Relaxed surfaces of KVN2 (C2/c)

Miller indices refer to the conventional cell with roughly a = 5.8 Å, b = 11.6 Å, c = 8.1 Å, beta = 96.5°. A slab's termination, or an adsorbate's site, needn't be the most stable one. Unless it was free, the lattice is the bulk crystal's, which may come from another functional.

A (010) slab (8 K, 16 N and 8 V atoms), relaxed in r2SCAN:
32
Lattice="5.7977 0 0 0.8919 8.1205 0 0 0 25.0772" pbc="T T F"
K 1.333 0.375 7.89
K 4.911 3.685 7.89
N 0.669 6.09 8.308
N 4.124 0.583 8.527
N 2.119 3.477 8.527
N 3.568 6.09 8.97
V 2.016 5.195 9.069
V 5.119 6.985 9.069
V 4.452 1.169 10.192
V 1.792 2.891 10.192
N 0.223 2.03 10.29
N 1.689 4.601 10.738
N 5.446 7.58 10.738
N 3.122 2.03 11.048
K 4.708 4.561 11.525
K 2.428 7.62 11.525
K 4.262 0.5 13.552
K 1.982 3.56 13.552
N 3.568 6.09 14.03
N 1.243 0.54 14.339
N 5 3.52 14.339
N 0.669 6.09 14.788
V 4.898 5.229 14.886
V 2.238 6.952 14.886
V 1.57 1.135 16.008
V 4.673 2.925 16.008
N 3.122 2.03 16.107
N 4.57 4.643 16.551
N 2.565 7.537 16.551
N 0.223 2.03 16.769
K 1.779 4.435 17.187
K 5.357 7.745 17.187

A (131) slab (16 K, 32 N and 16 V atoms), relaxed in r2SCAN:
64
Lattice="10.169 0 0 5.0047 9.1664 0 0 0 26.6925" pbc="T T F"
N 10.718 7.932 7.79
V 2.458 3.773 8.115
N 12.207 5.401 8.375
N 4.095 3.385 8.537
K 6.671 1.408 8.771
N 7.976 7.054 8.822
V 11.777 7.166 8.91
K 6.14 9.136 8.859
V 9.319 8.005 9.023
K 5.187 5.884 9.235
N 1.813 2.704 9.348
K 9.407 4.671 9.331
N 13.265 8.153 9.367
N 3.88 0.567 9.62
V 3.546 2.238 9.872
N 10.525 7.14 10.159
N 6.781 3.678 10.655
V 13.68 8.64 11.026
N 8.291 1.203 11.354
N 5.23 8.229 11.405
N 3.945 2.777 11.532
K 12.247 5.055 11.604
K 7.904 6.511 11.734
V 7.861 2.865 11.852
V 5.441 3.746 11.862
K 5.459 0.134 12.129
K 1.096 1.667 12.225
N 9.293 3.883 12.265
N 5.08 5.417 12.37
N 13.188 7.565 12.405
V 4.719 7.144 12.744
N 6.507 2.894 13.033
N 7.971 8.614 13.659
V 9.759 4.364 13.948
N 11.459 3.942 14.288
N 9.398 6.09 14.322
N 5.185 7.624 14.427
K 8.377 0.674 14.468
K 4.014 2.207 14.563
V 9.037 7.762 14.83
V 6.617 8.643 14.84
K 6.574 4.997 14.959
K 12.4 6.452 15.088
N 10.534 8.73 15.16
N 1.182 1.138 15.338
N 9.248 3.279 15.287
V 10.967 2.867 15.666
N 7.697 7.829 16.037
N 3.953 4.367 16.534
V 5.928 0.103 16.82
N 5.593 1.774 17.072
N 11.382 3.354 17.325
N 12.665 8.804 17.344
K 5.072 6.836 17.361
K 9.292 5.623 17.457
V 5.159 3.503 17.669
K 8.338 2.372 17.833
V 2.701 4.341 17.783
K 2.802 0.933 17.921
N 6.502 4.453 17.871
N 10.383 8.123 18.156
N 12.44 6.106 18.317
V 12.02 7.734 18.578
N 3.76 3.576 18.902

A (22-1) slab (20 K, 40 N and 20 V atoms), relaxed in r2SCAN:
80
Lattice="6.4685 0 0 -1.7988 16.6326 0 0 0 27.991" pbc="T T F"
N 3.372 3.173 8.267
V 1.889 3.781 8.348
V 0.374 9.016 8.375
K 4.272 15.53 8.507
N 1.941 5.497 8.992
N -0.265 7.527 8.998
N 1.966 8.661 8.971
K 2.811 11.748 8.964
N 1.799 14.485 8.989
N -0.36 10.413 9.057
N 0.811 2.676 9.251
K 5.151 4.888 9.354
N -0.978 13.327 9.514
K 3.399 0.879 9.72
V 1.373 7.026 9.668
V 0.645 14.12 10.112
V -0.567 11.822 10.284
V 0.253 2.023 10.845
K 4.343 8.494 10.817
N 6.199 0.308 10.925
N 0.965 12.441 10.88
N 1.44 7.062 11.424
N 0.508 15.444 11.404
N 5.48 3.099 11.626
K 2.579 4.326 11.624
N 4.737 11.326 11.608
K 3.424 14.008 11.809
N 1.628 1.657 11.913
V -0.685 16.533 12.05
N 5.11 5.983 12.193
K 1.36 9.901 12.243
V 0.225 6.621 12.717
V 5.507 4.35 12.882
K 4.187 1.041 13.221
V 4.411 10.979 13.327
N 0.622 5.02 13.422
N 3.936 9.273 13.637
K 0.271 13.453 13.603
N -1.124 16.096 13.732
N 0.16 7.877 13.978
N 3.184 12.11 14.013
N 4.467 3.891 14.259
K 3.072 6.534 14.389
N -0.592 10.714 14.354
N 2.721 14.968 14.569
V 5.402 9.009 14.664
K 0.955 2.314 14.77
V 4.305 15.637 15.109
V 3.119 13.366 15.274
K 1.984 10.086 15.748
N 4.702 14.004 15.798
V 4.029 3.454 15.941
N 3.514 1.698 16.078
K -0.081 5.979 16.182
N 6.131 0.256 16.365
N 5.076 8.661 16.383
K 0.764 15.661 16.367
N 2.835 4.543 16.587
N 1.904 12.926 16.567
V 4.89 1.332 17.146
N 5.412 3.047 17.066
N 2.379 7.546 17.111
K -0.999 11.493 17.174
V 3.911 8.165 17.707
V 2.699 5.867 17.879
K 1.743 2.476 18.271
V 1.971 12.961 18.323
N 4.322 6.661 18.477
K 4.662 15.099 18.637
N 4.332 0.679 18.74
N 3.703 9.575 18.934
N 1.544 5.502 19.002
K 0.532 8.239 19.027
N 1.378 11.326 19.02
N 3.609 12.46 18.993
N 1.403 14.49 18.999
K 5.54 4.457 19.484
V 2.97 10.971 19.616
V 1.455 16.206 19.643
N 1.77 0.182 19.724

A (10-1) slab (20 K, 40 N and 20 V atoms), relaxed in r2SCAN:
80
Lattice="9.4873 0 0 0 11.5652 0 0 0 26.8735" pbc="T T F"
V 6.69 2.437 7.83
V 1.947 3.346 7.83
N 8.09 1.534 8.445
N 5.198 1.764 8.374
N 0.455 4.018 8.374
N 3.346 4.249 8.445
K 1.111 6.998 8.372
K 5.854 10.349 8.372
N 8.028 8.312 8.536
N 3.285 9.036 8.536
N 1.595 1.822 8.574
N 6.339 3.961 8.574
K 5.185 6.822 8.597
K 0.442 10.526 8.597
V 9.463 2.428 9.166
V 4.719 3.355 9.166
V 8 8.234 10.213
V 3.256 9.114 10.213
K 2.793 0.849 10.911
N 9.42 2.502 10.918
N 4.676 3.281 10.918
K 7.537 4.934 10.911
N 2.816 7.447 10.924
N 6.38 7.63 10.916
N 1.636 9.718 10.916
N 7.559 9.9 10.924
N 9.374 7.233 10.953
N 4.63 10.115 10.953
K 6.623 0.941 11.056
K 1.88 4.842 11.056
V 1.321 8.113 11.625
V 6.064 9.235 11.625
V 9.452 2.421 12.732
V 4.708 3.362 12.732
K 4.202 6.913 13.286
K 8.946 10.435 13.286
N 1.376 1.564 13.437
N 7.926 1.779 13.42
N 3.183 4.003 13.42
N 6.119 4.219 13.437
N 1.376 8.107 13.437
N 6.119 9.24 13.437
N 4.312 1.779 13.453
N 9.056 4.003 13.453
K 8.036 6.913 13.588
K 3.293 10.435 13.588
V 2.787 2.421 14.141
V 7.53 3.362 14.141
V 1.431 8.113 15.248
V 6.174 9.235 15.248
K 5.615 0.941 15.818
K 0.871 4.842 15.818
N 2.865 7.233 15.921
N 9.423 7.447 15.949
N 4.679 9.9 15.949
N 7.609 10.115 15.921
K 9.445 0.849 15.962
N 2.819 2.502 15.956
N 7.563 3.281 15.956
K 4.702 4.934 15.962
N 5.858 7.63 15.958
N 1.115 9.718 15.958
V 4.239 8.234 16.66
V 8.982 9.114 16.66
V 2.776 2.428 17.707
V 7.52 3.355 17.707
N 1.156 1.822 18.299
N 5.9 3.961 18.299
K 7.053 6.822 18.277
N 4.21 8.312 18.337
N 8.954 9.036 18.337
K 2.309 10.526 18.277
N 4.149 1.534 18.429
N 8.893 4.249 18.429
N 7.04 1.764 18.5
N 2.296 4.018 18.5
K 1.641 6.998 18.502
K 6.384 10.349 18.502
V 5.548 2.437 19.044
V 0.805 3.346 19.044

A (011) slab (16 K, 32 N and 16 V atoms), relaxed in r2SCAN:
64
Lattice="5.7977 0 0 0.8919 14.1314 0 0 0 28.4514" pbc="T T F"
N 3.552 6.078 8.103
V 4.105 10.91 8.222
K 0.883 6.69 8.325
N 5.423 9.772 8.626
N 4.386 12.466 8.631
V 3.859 4.646 8.781
N 2.554 10.357 8.912
K 1.361 12.993 9.23
N 2.427 3.861 9.52
K 3.286 1.028 9.552
V 1.038 9.873 9.713
N 0.286 1.775 9.764
N 5.345 4.756 9.816
V 0.766 3.485 10.122
K 3.956 7.865 10.205
N 1.206 8.382 10.732
N 0.768 10.816 11.224
V 0.398 1.346 11.508
K 3.802 11.29 11.635
N 1.716 0.152 11.803
N 0.796 3.058 11.869
N 4.616 0.831 12.18
V 0.897 9.325 12.225
K 3.596 3.706 12.281
K 0.468 5.931 12.718
V 3.081 0.349 12.968
N 5.136 8.886 12.991
N 3.234 6.593 13.123
N 2.24 9.485 13.418
V 3.572 8.292 13.619
K 1.105 12.453 13.575
N 4.155 13.021 14.003
N 2.758 1.309 14.448
V 3.341 6.038 14.832
K 5.808 1.877 14.877
N 4.673 4.845 15.034
N 3.678 7.737 15.329
N 1.777 5.444 15.461
V 3.832 13.981 15.484
K 0.647 8.399 15.733
V 6.016 5.005 16.227
K 3.316 10.624 16.17
N 2.297 13.499 16.271
N 4.305 0.047 16.648
N 6.116 11.271 16.582
K 3.11 3.04 16.817
V 6.515 12.984 16.943
N 0.347 3.514 17.227
N 5.707 5.948 17.719
K 2.956 6.465 18.247
V 6.147 10.845 18.329
N 1.568 9.574 18.635
V 5.875 4.457 18.738
N 0.829 12.555 18.687
N 4.486 10.469 18.931
K 3.627 13.302 18.9
K 5.552 1.337 19.221
N 4.359 3.973 19.539
V 3.054 9.684 19.671
N 2.527 1.864 19.82
N 1.489 4.557 19.826
K 6.03 7.64 20.126
V 2.808 3.42 20.229
N 3.361 8.252 20.349

A (111) slab (12 K, 24 N and 12 V atoms), relaxed in r2SCAN:
48
Lattice="6.4685 0 0 2.9979 10.0849 0 0 0 27.4275" pbc="T T F"
K 5.564 10.076 8.081
N 2.64 2.618 8.171
K 3.828 5.065 8.504
N 6.506 4.058 8.667
V 8.519 8.187 8.721
N 7.735 6.73 9.115
V 1.364 2.824 9.174
N 3.643 8.378 9.417
N 7.876 9.534 9.607
V 7.006 5.158 9.893
N 0.85 1.196 9.969
N 1.831 4.103 10.446
V 3.053 9.834 10.429
K 4.526 2.592 10.561
N 5.678 5.455 11.113
K 5.983 8.3 11.363
K 2.95 6.551 11.94
N 3.194 9.491 12.176
K 1.351 2.26 12.674
N 4.025 0.805 12.814
V 5.885 5.097 12.856
N 5.139 3.525 13.358
V 8.321 9.783 13.362
N 7.516 5.334 13.604
N 5.294 6.48 13.824
V 4.489 2.031 14.066
N 7.671 8.289 14.069
N 5.787 0.924 14.613
V 6.925 6.717 14.572
K 4.99 9.554 14.753
N 3.148 2.324 15.252
K 3.392 5.264 15.488
K 6.827 3.515 16.065
N 7.132 6.359 16.315
K 8.284 9.222 16.867
V 3.288 1.98 16.998
N 4.511 7.711 16.981
N 2.494 0.533 17.458
V 5.804 6.656 17.534
N 4.934 2.28 17.821
N 2.699 3.437 18.011
N 5.075 5.084 18.312
V 4.978 8.99 18.254
V 4.291 3.628 18.707
N 6.304 7.757 18.761
K 2.513 6.749 18.923
K 0.777 1.739 19.347
N 3.702 9.197 19.256

A (021) slab (12 K, 24 N and 12 V atoms), relaxed in r2SCAN:
48
Lattice="5.7977 0 0 -2.007 9.969 0 0 0 28.5605" pbc="T T F"
K 4.112 4.175 7.912
N -1.31 9.3 8.072
N 1.119 4.846 8.311
V -1.031 7.737 8.365
K 1.818 9.75 8.548
N 3.294 6.826 8.823
V 1.621 6.268 9.273
N 0.405 7.57 9.467
N 2.624 2.588 9.679
V 1.264 3.767 9.757
N -0.293 3.046 10.247
K 1.091 0.3 10.687
N 1.659 5.225 10.734
V 3.962 2.365 10.857
K 4.468 5.716 11.349
N 4.111 0.648 11.367
K 1.352 7.696 12.454
N 3.652 2.812 12.567
V 3.794 1.092 13.083
N 4.129 8.2 13.054
K 0.901 3.183 13.164
N 2.244 0.43 13.672
V -1.335 9.647 14.069
N 5.142 0.881 14.257
N -0.236 5.921 14.304
V 4.234 7.124 14.492
N 2.662 6.372 14.889
K 4.004 3.619 15.396
V 1.112 5.71 15.478
N -1.23 8.571 15.507
N 1.254 3.991 15.993
K 1.547 9.076 16.107
K 0.438 1.087 17.211
N 0.795 6.154 17.193
V 0.944 4.437 17.703
N 3.247 1.577 17.826
K 3.815 6.502 17.873
N -0.599 3.756 18.314
V 3.642 3.035 18.803
N 2.282 4.215 18.882
N 2.494 9.202 19.093
V 3.285 0.534 19.288
N -0.395 9.945 19.737
K 1.081 7.021 20.012
N 3.787 1.956 20.25
V 3.93 9.034 20.195
N 4.209 7.471 20.489
K 0.794 2.627 20.648

A (13-4) slab (24 K, 48 N and 24 V atoms), relaxed in r2SCAN with the first 40 atoms held:
96
Lattice="10.4436 0 0 2.3185 14.778 0 0 0 26.1362" pbc="T T F"
N 2.597 12.791 11.113
N 8.792 8.209 11.171
V 12.397 14.473 11.181
N 0.836 1.027 11.308
N 4.825 2.97 11.3
V 6.026 4.302 11.427
N 9.631 10.566 11.437
N 5.382 5.984 11.495
K 5.848 9.128 11.688
V 4.177 12.285 11.817
K 2.106 3.683 11.857
N 2.544 6.791 12.026
N 11.052 14.666 12.346
K 9.17 2.996 12.515
V 9.419 9.172 12.555
K 7.747 12.329 12.684
N 5.895 0.695 12.877
V 5.251 2.377 12.945
N 3.964 10.891 12.935
N 6.452 3.709 13.072
N 10.441 5.652 13.064
V 1.198 6.984 13.191
N 4.803 13.248 13.201
N 10.998 8.666 13.259
K 11.464 11.81 13.452
V 7.474 0.189 13.581
K 7.722 6.365 13.621
N 8.159 9.473 13.79
N 3.905 2.57 14.11
K 4.342 5.678 14.279
V 4.591 11.854 14.319
K 0.601 0.233 14.448
N 1.067 3.377 14.641
V 10.866 5.059 14.709
N 9.58 13.573 14.699
N 1.624 6.391 14.836
N 5.613 8.334 14.828
N 8.1 1.152 14.965
V 6.814 9.666 14.955
N 6.17 11.348 15.023
N 4.831 1.381 7.869
V 3.863 0.167 8.251
K 3.144 3.471 8.261
N 8.949 5.183 8.294
K 3.378 12.985 8.447
V 2.92 7.754 8.63
N 11.751 8.554 8.729
N 2.208 0.85 8.782
N 10.657 9.059 9.031
V 8.814 3.804 9.079
K 7.041 6.777 9.229
N 2.956 6.099 9.28
N 7.897 10.653 9.255
V 6.67 12.03 9.346
N 7.197 13.692 9.259
K 9.968 12.741 9.377
N 9.734 0.204 9.498
N 10.499 3.138 9.477
V 0.643 1.431 9.582
N 3.971 8.245 9.947
K 6.683 1.155 10.018
K 10.682 6.318 10.046
V 9.165 9.618 10.003
N 7.457 3.997 10.329
N 5.406 11.887 10.575
V 3.813 6.647 10.793
K 2.049 9.761 11.114
K 3.438 0.302 11.375
K 3.011 9.059 14.762
K 6.718 14.378 15.022
V 2.636 2.714 15.343
N 3.361 12.252 15.561
N 9.436 5.364 15.807
K 6.211 3.043 16.09
K 10.21 8.206 16.119
V 10.046 14.521 16.133
N 2.477 1.116 16.189
V 5.805 7.93 16.554
N 7.158 9.157 16.638
N 6.394 6.223 16.66
K 9.243 11.398 16.759
V 2.097 12.109 16.79
K 9.851 2.583 16.907
N 3.493 3.262 16.856
N 12.014 10.446 16.877
N 11.314 13.486 16.882
N 6.236 0.302 17.105
V 8.079 5.557 17.057
N 5.142 0.807 17.407
N 4.241 8.51 17.355
V 3.529 1.607 17.506
K 5.389 11.153 17.689
N 7.944 4.178 17.842
K 3.305 5.89 17.876
V 2.586 9.194 17.885
N 1.617 7.98 18.267

A (20-3) slab (20 K, 40 N and 20 V atoms), relaxed in r2SCAN:
80
Lattice="11.5652 0 0 5.7826 11.263 0 0 0 26.4132" pbc="T T F"
N 4.307 7.057 8.095
V 9.285 0.053 8.166
K 6.805 8.315 8.372
N 15.921 9.835 8.508
N 9.109 10.072 8.611
N 7.697 0.16 8.849
V 15.044 8.226 8.814
K 1.202 0.664 8.994
K 4.749 1.213 9.144
N 9.885 1.335 9.129
V 8.292 4.681 9.163
N 7.371 3.182 9.475
N 2.525 3.02 9.679
V 8.198 1.633 9.879
K 4.692 5.044 9.883
N 7.604 6.049 9.922
N 9.793 4.839 9.951
K 12.605 5.571 10.035
V 9.211 9.498 10.145
N 10.107 7.826 10.46
N 14.592 7.79 10.476
V 9.225 6.413 10.868
N 7.544 9.667 10.957
K 12.555 9.807 11.027
V 2.486 2.709 11.302
N 9.777 10.849 11.316
K 16.424 10.747 11.429
N 8.197 1.261 11.543
N 1.513 1.211 11.781
K 10.6 3.167 11.991
V 8.174 10.929 12.046
N 4.147 3.138 12.112
N 13.413 4.196 12.295
V 14.854 7.447 12.272
K 6.834 4.033 12.407
N 9.149 6.089 12.58
N 4.259 6.005 12.654
V 3.417 4.409 13.026
K 6.795 7.904 13.055
N 13.357 7.667 13.24
N 15.556 8.832 13.173
V 8.148 0.828 13.387
K 10.553 8.596 13.358
N 8.199 10.411 13.834
N 13.089 10.495 13.759
K 4.732 1.204 14.006
N 9.718 1.041 14.118
V 14.059 9.053 14.141
N 7.419 2.099 14.301
K 12.531 2.07 14.422
V 9.174 5.57 14.367
N 10.053 4.026 14.632
N 3.369 3.976 14.871
K 12.489 5.753 14.984
V 9.079 2.528 15.111
N 7.571 5.651 15.097
K 4.792 6.693 15.387
N 9.804 6.833 15.457
V 8.123 10.087 15.545
N 14.321 8.71 15.937
N 7.241 8.674 15.953
V 8.137 7.002 16.268
K 16.308 10.929 16.379
K 6.874 0.193 16.53
N 1.773 0.398 16.462
V 3.367 3.604 16.535
N 9.744 10.451 16.491
N 9.04 2.216 16.734
N 4.194 2.054 16.938
V 3.273 0.556 17.251
N 13.245 3.901 17.285
K 6.816 4.023 17.269
K 10.363 4.573 17.42
N 3.868 5.076 17.564
V 13.869 8.274 17.599
N 8.239 6.428 17.803
N 12.993 6.665 17.905
K 10.543 8.185 18.041
V 13.846 5.184 18.247
N 13.041 9.443 18.318
